Relaxed structures from a DFT study of gaseous Hf(vinyl)Cl3; name: trichloro(vinyl)hafnium

They can include metastable forms and fragments. An ion may have rearranged or come apart. Learned potentials proposed many of the starting structures.

The neutral form of Hf(vinyl)Cl3 (2 C, 3 Cl, 3 H and 1 Hf atoms, singlet), relaxed in ωB97X-D3(BJ):
9
pbc="F F F"
Hf 1.272 0.109 0.548
C -1.399 -0.051 -0.935
C -0.858 -0.215 0.278
H -2.462 -0.193 -1.127
H -0.808 0.235 -1.802
H -1.535 -0.505 1.084
Cl 1.48 1.886 2.035
Cl 2.189 0.585 -1.544
Cl 2.122 -1.853 1.463

The cation of Hf(vinyl)Cl3 (2 C, 3 Cl, 3 H and 1 Hf atoms, charge +1, doublet), relaxed in ωB97X-D3(BJ):
9
pbc="F F F"
Hf 0.482 0.239 1.347
C -0.804 -0.475 -1.379
C 0.03 0.468 -0.963
H -1.777 -0.66 -0.921
H -0.505 -1.158 -2.182
H 0.8 1.033 -1.493
Cl 2.515 -0.795 1.363
Cl -1.25 -1.04 2.121
Cl 0.509 2.389 2.107

The anion of Hf(vinyl)Cl3 (2 C, 3 Cl, 3 H and 1 Hf atoms, charge -1, doublet), relaxed in ωB97X-D3(BJ):
9
pbc="F F F"
Hf 1.333 0.072 0.608
C -1.456 -0.006 -1.036
C -0.853 -0.027 0.163
H -2.541 -0.052 -1.158
H -0.884 0.048 -1.96
H -1.545 -0.079 1.013
Cl 1.037 1.488 2.556
Cl 2.078 0.171 -1.697
Cl 2.831 -1.615 1.509

The neutral form of Hf(vinyl)Cl2 (2 C, 2 Cl, 3 H and 1 Hf atoms, doublet), relaxed in ωB97X-D3(BJ):
8
pbc="F F F"
Hf 0.765 0.963 -0.349
C -0.509 -0.974 0.626
C -1.062 -0.16 -0.281
H 0.566 -0.915 0.905
H -0.994 -1.775 1.181
H -2.113 -0.259 -0.527
Cl 0.586 3.274 -0.661
Cl 2.762 -0.154 -0.895

The cation of Hf(vinyl)Cl2 (2 C, 2 Cl, 3 H and 1 Hf atoms, charge +1, singlet), relaxed in ωB97X-D3(BJ):
8
pbc="F F F"
Hf 0.835 0.932 0.075
C -0.755 -0.824 0.654
C -0.486 -0.537 -0.618
H -0.264 -0.29 1.52
H -1.435 -1.564 1.065
H -0.953 -1.051 -1.449
Cl 0.12 2.956 -0.667
Cl 2.937 0.377 -0.58

The anion of Hf(vinyl)Cl2 (2 C, 2 Cl, 3 H and 1 Hf atoms, charge -1, singlet), relaxed in ωB97X-D3(BJ):
8
pbc="F F F"
Hf 0.71 0.802 -0.214
C -0.226 -0.933 0.581
C -1.002 -0.06 -0.515
H 0.027 -1.956 0.266
H -0.7 -0.964 1.572
H -1.994 -0.377 -0.824
Cl 0.745 2.893 1.089
Cl 2.441 0.595 -1.956
